Relaxed surfaces of TiVB2 (Amm2)

Miller indices refer to the conventional cell with roughly a = 3.0 Å, b = 3.1 Å, c = 8.3 Å. A slab's termination, or an adsorbate's site, needn't be the most stable one. Unless it was free, the lattice is the bulk crystal's, which may come from another functional.

A (113) slab (14 B, 7 Ti and 7 V atoms), relaxed in r2SCAN with the first 12 atoms held:
28
Lattice="4.3374 0 0 0.9405 5.2647 0 0 0 25.5709" pbc="T T F"
Ti 1.132 2.586 10.759
B 4.337 4.636 10.991
B 3.301 3.197 11.238
V 2.169 5.161 11.403
Ti 3.397 1.249 12.464
B 2.265 3.299 12.695
B 1.228 1.859 12.943
V 4.433 3.824 13.107
Ti 2.265 5.176 14.168
B 4.529 1.961 14.4
B 3.493 0.522 14.647
V 2.361 2.486 14.812
Ti 4.339 0.042 7.385
B 3.235 2.057 7.701
B 2.182 0.716 7.848
V 1.032 2.518 8.109
Ti 3.224 3.947 8.981
B 1.141 0.708 9.3
B 1.042 4.531 9.501
V 3.315 1.237 9.735
Ti 4.507 3.825 15.83
B 2.443 0.624 16.116
B 2.347 4.421 16.321
V 0.254 1.13 16.598
Ti 2.449 2.519 17.57
B 1.317 4.471 17.762
B 4.597 3.111 17.939
V 3.543 4.986 18.094

A (013) slab (14 B, 7 Ti and 7 V atoms), relaxed in r2SCAN with the first 12 atoms held:
28
Lattice="2.9985 0 0 0 6.2655 0 0 0 27.8664" pbc="T T F"
B 1.499 1.455 11.494
V 1.499 5.456 11.694
Ti 0 3.144 11.947
B 0 0.807 12.229
B 1.499 3.807 13.566
V 1.499 1.542 13.766
Ti 0 5.496 14.019
B 0 3.159 14.301
B 1.499 6.158 15.637
V 1.499 3.894 15.838
Ti 0 1.582 16.091
B 0 5.511 16.373
B 1.499 2.978 7.528
V 1.499 0.782 7.637
Ti 0 4.693 7.748
B 0 2.365 8.06
B 1.499 5.372 9.398
V 1.499 3.124 9.663
Ti 0 0.796 9.865
B 0 4.729 10.133
B 1.499 2.238 17.706
V 1.499 6.23 17.944
Ti 0 3.934 18.127
B 0 1.578 18.437
V 1.499 2.317 19.932
B 1.499 4.56 19.901
Ti 0 0.03 20.271
B 0 3.872 20.366

A (119) slab (26 B, 13 Ti and 13 V atoms), relaxed in r2SCAN with the first 20 atoms held:
52
Lattice="4.3374 0 0 -1.5159 10.593 0 0 0 26.6728" pbc="T T F"
B 1.036 2.918 11.453
Ti 1.132 0.621 11.586
V 1.977 6.553 11.698
B 2.073 4.298 11.931
B 3.301 0.924 12.3
Ti 1.881 9.219 12.433
V -0.096 4.559 12.546
B 0 2.304 12.778
B -0.288 9.523 13.147
Ti -0.192 7.225 13.28
V 2.169 2.565 13.393
B 2.265 0.31 13.626
B 1.977 7.529 13.994
Ti 2.073 5.231 14.127
V 0.096 0.571 14.24
B 3.013 8.909 14.473
B -0.096 5.535 14.842
Ti 0 3.237 14.974
V 0.845 9.17 15.087
B 0.941 6.915 15.32
Ti 2.809 10.591 7.488
B 2.168 0.334 8.092
Ti 0.755 8.636 8.263
B 3.223 1.596 8.622
B 2.92 8.906 8.967
Ti 3.021 6.62 9.123
V 1.019 1.797 9.2
B -0.37 10.247 9.429
B 0.847 6.913 9.8
Ti 0.943 4.619 9.924
V 1.786 10.497 10.038
B 1.882 8.266 10.248
Ti 3.219 2.64 10.667
B 3.112 4.953 10.668
V -0.287 8.524 10.858
B -0.183 6.288 11.097
B 2.166 3.54 15.658
Ti 2.269 1.263 15.807
V 3.084 7.155 16.014
B 3.198 4.899 16.14
B 0.111 1.56 16.518
Ti -1.316 9.856 16.614
V 1.03 5.137 16.687
B 1.138 2.928 17.018
B 0.862 10.13 17.294
V 3.306 3.184 17.509
Ti 0.965 7.866 17.548
B 3.412 0.951 17.81
B 3.1 8.245 18.167
V 1.245 1.074 18.362
B -0.151 9.513 18.635
V 2.066 9.868 19.114

A (019) slab (24 B, 12 Ti and 12 V atoms), relaxed in r2SCAN with the first 20 atoms held:
48
Lattice="2.9985 0 0 0 14.6991 0 0 0 25.8566" pbc="T T F"
Ti 0 12.03 10.883
B 0 7.024 11.243
B 1.499 10.308 11.186
V 1.499 5.333 11.442
Ti 0 0.338 11.766
B 0 10.031 12.126
B 1.499 13.315 12.069
V 1.499 8.34 12.325
Ti 0 3.345 12.649
B 1.499 1.623 12.952
B 0 13.039 13.009
V 1.499 11.347 13.208
Ti 0 6.352 13.532
B 1.499 4.63 13.835
B 0 1.347 13.892
V 1.499 14.354 14.091
Ti 0 9.359 14.415
B 1.499 7.637 14.718
B 0 4.354 14.775
V 1.499 2.662 14.974
Ti 0 14.65 7.403
B 1.499 13.041 7.803
Ti 0 2.988 8.293
B 1.499 1.27 8.564
B 0 12.694 8.554
V 1.499 11.09 8.853
Ti 0 6.013 9.179
B 0 1.009 9.462
B 1.499 4.295 9.453
V 1.499 14.053 9.719
Ti 0 9.03 9.997
B 0 4.03 10.355
B 1.499 7.28 10.36
V 1.499 2.341 10.532
Ti 0 12.363 15.298
B 1.499 10.64 15.596
B 0 7.367 15.659
V 1.499 5.649 15.815
Ti 0 0.664 16.144
B 1.499 13.671 16.448
V 1.499 8.7 16.631
B 0 10.365 16.552
Ti 0 3.672 17.049
B 0 13.361 17.417
B 1.499 1.973 17.503
V 1.499 11.74 17.51
B 0 1.557 18.21
V 1.499 14.697 18.407

A (100) slab (10 B, 5 Ti and 5 V atoms), relaxed in r2SCAN with the first 8 atoms held:
20
Lattice="3.1341 0 0 1.5671 4.1419 0 0 0 28.1931" pbc="T T F"
B 1.567 1.751 11.848
Ti 1.567 4.137 11.848
B 1.567 0.771 13.347
V 3.134 2.419 13.347
B 1.567 1.751 14.846
Ti 1.567 4.137 14.846
B 1.567 0.771 16.345
V 3.134 2.419 16.345
B 1.567 0.894 7.398
V 3.134 2.363 7.424
Ti 3.134 0.006 8.781
B 1.567 1.791 8.886
V 3.134 2.425 10.345
B 1.567 0.764 10.355
B 1.567 1.746 17.846
Ti 1.567 4.137 17.852
B 1.567 0.729 19.346
V 3.134 2.428 19.392
B 1.567 1.727 20.753
Ti 3.134 0.086 20.9

A (115) slab (16 B, 8 Ti and 8 V atoms), relaxed in r2SCAN with the first 13 atoms held:
32
Lattice="4.3374 0 0 -1.3241 6.8186 0 0 0 25.1797" pbc="T T F"
B 1.036 3.845 10.599
B 2.073 5.301 10.719
V -0.096 5.706 11.249
Ti 1.132 1.652 11.298
B 3.301 2.124 11.915
B 0 3.58 12.035
V 2.169 3.985 12.565
Ti 2.073 6.75 12.614
B 1.228 0.403 13.231
B 2.265 1.859 13.351
V 0.096 2.264 13.881
Ti 0 5.029 13.93
B 2.169 5.5 14.547
Ti -0.003 0.052 7.478
B 2.174 0.528 7.97
B 3.225 1.876 8.189
V 1.02 2.214 8.695
Ti 0.954 5.145 8.677
B 3.11 5.632 9.331
B 1.151 0.202 9.448
Ti 3.218 3.392 9.913
V 3.3 0.598 9.988
B 0.18 0.153 14.698
Ti 2.265 3.297 15.193
V 2.331 0.545 15.274
B 0.101 3.73 15.792
B 1.133 5.193 15.935
V -1.038 5.511 16.445
Ti 0.207 1.61 16.606
B 2.339 2.123 17.102
B 3.419 3.459 17.261
V 1.288 3.925 17.627

A (117) slab (20 B, 10 Ti and 10 V atoms), relaxed in r2SCAN with the first 16 atoms held:
40
Lattice="4.3374 0 0 0.7487 8.6405 0 0 0 25.6548" pbc="T T F"
V 1.977 6.948 11.035
B 1.036 3.306 11.147
Ti 1.132 1.032 11.504
B 2.073 4.726 11.488
V 4.242 5.046 12.073
B 3.301 1.404 12.186
B 4.337 2.825 12.526
Ti 4.146 7.771 12.543
V 2.169 3.145 13.112
B 1.977 8.144 13.224
B 2.265 0.923 13.565
Ti 2.073 5.87 13.581
V 4.433 1.243 14.151
B 4.242 6.242 14.263
Ti 4.337 3.969 14.62
B 0.941 7.663 14.603
Ti 4.326 0.029 7.484
B 2.169 0.419 8.05
B 3.221 1.726 8.459
Ti 3.022 6.795 8.451
V 1.018 1.982 9.015
B 0.847 7.132 9.113
B 1.893 8.513 9.446
Ti 0.944 4.853 9.459
V 3.298 0.176 10.034
B 3.11 5.255 10.162
Ti 3.218 2.958 10.393
B 4.153 6.621 10.462
B 2.175 4.338 15.272
V 3.085 7.963 15.267
Ti 2.272 2.07 15.603
B 3.202 5.738 15.622
V 1.04 6.046 16.14
B 4.447 2.405 16.261
B 1.144 3.846 16.64
Ti 0.217 0.183 16.726
V 3.302 4.051 17.161
B 2.35 0.617 17.31
B 3.437 1.926 17.656
V 1.313 2.307 18.1

A (017) slab (20 B, 10 Ti and 10 V atoms), relaxed in r2SCAN with the first 13 atoms held:
40
Lattice="2.9985 0 0 0 11.7253 0 0 0 25.8242" pbc="T T F"
B 1.499 7.058 10.844
Ti 0 0.005 11.778
V 1.499 5.01 11.831
B 0 6.712 11.761
B 1.499 9.99 11.951
Ti 0 2.937 12.886
V 1.499 7.942 12.939
B 0 9.644 12.868
B 1.499 1.196 13.058
B 0 0.85 13.975
Ti 0 5.869 13.993
V 1.499 10.874 14.046
B 1.499 4.129 14.165
Ti 0 11.676 7.399
B 1.499 10.042 7.672
B 0 9.637 8.394
Ti 0 2.924 8.513
V 1.499 8.016 8.572
B 1.499 1.185 8.655
B 0 0.856 9.531
Ti 0 5.873 9.56
V 1.499 10.907 9.659
B 1.499 4.104 9.791
V 1.499 2.085 10.711
B 0 3.778 10.655
Ti 0 8.798 10.66
B 0 3.777 15.077
Ti 0 8.798 15.092
V 1.499 2.091 15.185
B 1.499 7.059 15.276
Ti 0 0 16.174
V 1.499 4.993 16.219
B 0 6.721 16.193
B 1.499 10.01 16.345
Ti 0 2.938 17.306
V 1.499 8.009 17.252
B 0 9.631 17.284
B 1.499 1.201 17.628
B 0 0.733 18.304
V 1.499 10.887 18.376

A (126) slab (22 B, 11 Ti and 11 V atoms), relaxed in r2SCAN with the first 16 atoms held:
44
Lattice="6.2655 0 0 2.3516 6.3447 0 0 0 24.7577" pbc="T T F"
V 1.599 3.659 10.537
B 6.247 2.067 10.554
B 3.248 0.213 11.328
Ti 3.911 4.993 11.267
V 5.513 0.148 11.517
B 6.247 4.901 11.533
Ti 1.559 1.482 12.246
B 3.248 3.047 12.307
B 3.896 1.39 12.512
V 5.513 2.982 12.496
Ti 7.825 4.316 13.225
B 3.248 5.881 13.286
B 3.896 4.224 13.491
V 5.513 5.816 13.475
Ti 5.473 0.806 14.204
B 0.896 2.371 14.265
Ti 0.028 0.005 7.404
B 1.722 1.455 7.552
V 3.898 1.505 7.753
B 4.662 6.245 7.773
Ti 6.283 2.812 8.265
B 1.781 4.394 8.462
B 2.332 2.734 8.563
V 3.91 4.361 8.624
Ti 6.276 5.641 9.258
B 5.59 0.894 9.352
V 1.58 0.831 9.642
B 2.336 5.593 9.608
Ti 3.912 2.16 10.285
B 5.606 3.722 10.332
B 1.554 0.707 14.481
V 3.163 2.299 14.473
Ti 5.473 3.634 15.101
B 7.142 5.208 15.204
B 1.556 3.554 15.44
V 3.16 5.159 15.512
Ti 3.127 0.112 16.219
B 4.81 1.676 16.298
B 5.411 0.015 16.377
V 0.78 1.691 16.377
Ti 3.134 2.967 17.117
B 4.84 4.488 17.086
V 7.007 4.399 17.247
B 5.468 2.943 17.257

A (011) slab (10 B, 5 Ti and 5 V atoms), relaxed in r2SCAN with the first 6 atoms held:
20
Lattice="2.9985 0 0 0 4.4284 0 0 0 28.4991" pbc="T T F"
Ti 0 2.223 12.355
V 1.499 4.384 13.213
B 1.499 2.051 14.095
B 0 1.135 14.442
Ti 0 3.332 15.286
V 1.499 1.065 16.144
V 1.499 2.127 7.547
B 1.499 4.213 8.266
B 0 3.369 8.508
Ti 0 1.121 9.412
V 1.499 3.276 10.29
B 1.499 0.943 11.167
B 0 0.028 11.511
B 1.499 3.166 17.033
B 0 2.243 17.363
Ti 0 0.009 18.211
V 1.499 2.143 19.085
B 1.499 4.235 20.061
B 0 3.403 20.233
Ti 0 1.171 21.034

A (010) slab (14 B, 7 Ti and 7 V atoms), relaxed in r2SCAN:
28
Lattice="2.9985 0 0 0 8.2838 0 0 0 24.1023" pbc="T T F"
Ti 0 8.158 7.334
B 0 2.443 7.545
B 1.499 3.293 7.478
V 1.499 5.9 7.481
V 1.499 1.681 8.9
Ti 0 4.192 8.896
B 0 6.555 8.949
B 1.499 7.549 8.917
Ti 0 0.01 10.5
B 0 2.407 10.485
B 1.499 3.37 10.477
V 1.499 5.882 10.495
V 1.499 1.732 12.051
Ti 0 4.156 12.051
B 0 6.549 12.051
B 1.499 7.52 12.051
Ti 0 0.01 13.602
B 0 2.407 13.617
B 1.499 3.37 13.625
V 1.499 5.882 13.607
V 1.499 1.681 15.203
Ti 0 4.192 15.206
B 0 6.555 15.154
B 1.499 7.549 15.186
B 0 2.443 16.557
B 1.499 3.293 16.624
V 1.499 5.9 16.622
Ti 0 8.158 16.768

A (102) slab (12 B, 6 Ti and 6 V atoms), relaxed in r2SCAN with the first 8 atoms held:
24
Lattice="3.1341 0 0 1.5671 5.1133 0 0 0 28.6331" pbc="T T F"
B 1.567 4.697 12.208
Ti 3.134 3.19 12.967
V 1.567 0.918 13.174
B 1.567 4.612 13.997
B 1.567 2.939 14.636
Ti 3.134 1.431 15.396
V 3.134 4.273 15.602
B 1.567 2.854 16.425
B 3.134 3.29 7.521
Ti 1.567 1.682 8.026
V 1.567 4.398 8.385
B 3.134 3.014 9.216
B 3.134 1.334 9.737
Ti 3.134 4.961 10.526
V 1.567 2.674 10.749
B 3.134 1.249 11.565
B 1.567 1.193 17.065
Ti 1.567 4.778 17.806
V 3.134 2.514 18.059
B 1.567 1.083 18.859
B 3.134 4.471 19.409
V 3.134 0.662 20.413
Ti 1.567 3.037 20.373
B 3.134 4.512 21.129

A (108) slab (22 B, 11 Ti and 11 V atoms), relaxed in r2SCAN with the first 16 atoms held:
44
Lattice="3.1341 0 0 1.5671 12.6889 0 0 0 25.3102" pbc="T T F"
B 3.134 7.592 10.967
V 1.567 9.227 11.109
Ti 1.567 1.35 11.265
B 3.134 3.021 11.509
B 3.134 4.758 11.946
V 1.567 6.393 12.088
Ti 3.134 11.205 12.244
B 3.134 0.187 12.488
B 3.134 1.924 12.925
V 1.567 3.559 13.066
Ti 3.134 8.371 13.223
B 1.567 10.041 13.467
B 1.567 11.778 13.904
V 1.567 0.724 14.045
Ti 3.134 5.537 14.201
B 1.567 7.207 14.446
Ti 3.134 0.095 7.403
B 1.567 1.68 7.684
B 1.567 3.399 8.162
V 3.134 4.903 8.269
Ti 1.567 9.874 8.393
B 3.134 11.545 8.601
B 1.567 0.549 9.042
V 3.134 2.21 9.071
Ti 1.567 7.011 9.281
B 3.134 8.723 9.607
B 3.134 10.433 9.993
V 1.567 12.062 10.132
Ti 1.567 4.204 10.311
B 3.134 5.861 10.507
B 1.567 8.942 14.916
V 3.134 10.547 15.036
Ti 3.134 2.707 15.156
B 1.567 4.374 15.407
B 1.567 6.094 15.856
V 3.134 7.744 15.97
Ti 1.567 12.549 16.191
B 1.567 1.556 16.328
B 1.567 3.275 16.814
V 3.134 4.874 16.878
Ti 1.567 9.752 17.179
B 3.134 11.367 17.192
B 1.567 0.432 17.704
V 3.134 1.981 17.83

A (122) slab (16 B, 8 Ti and 8 V atoms), relaxed in r2SCAN with the first 12 atoms held:
32
Lattice="4.4284 0 0 1.109 6.675 0 0 0 25.1221" pbc="T T F"
B 4.595 5.971 10.777
Ti 3.315 4.101 11.188
V 1.153 2.378 11.3
B 4.403 0.491 11.747
B 3.486 1.99 12.093
Ti 2.206 0.12 12.505
V 1.153 5.071 12.617
B 4.403 3.185 13.063
B 3.486 4.684 13.41
Ti 2.206 2.814 13.822
V 4.472 1.09 13.934
B 4.403 5.878 14.38
V 2.32 0.896 7.575
B 2.293 5.75 7.915
B 0.249 0.505 8.18
Ti 4.464 5.39 8.541
V 2.255 3.681 8.76
B 1.075 1.799 9.049
B 4.615 3.298 9.43
Ti 3.314 1.39 9.852
V 2.278 6.358 10.038
B 1.081 4.475 10.451
B 2.379 0.702 14.722
Ti 2.191 5.502 15.081
V 4.499 3.794 15.256
B 3.285 1.868 15.726
B 2.4 3.368 16.138
Ti 1.106 1.523 16.453
V 4.469 6.428 16.513
B 3.221 4.674 16.936
B 2.367 6.114 17.268
Ti 1.065 4.361 17.629
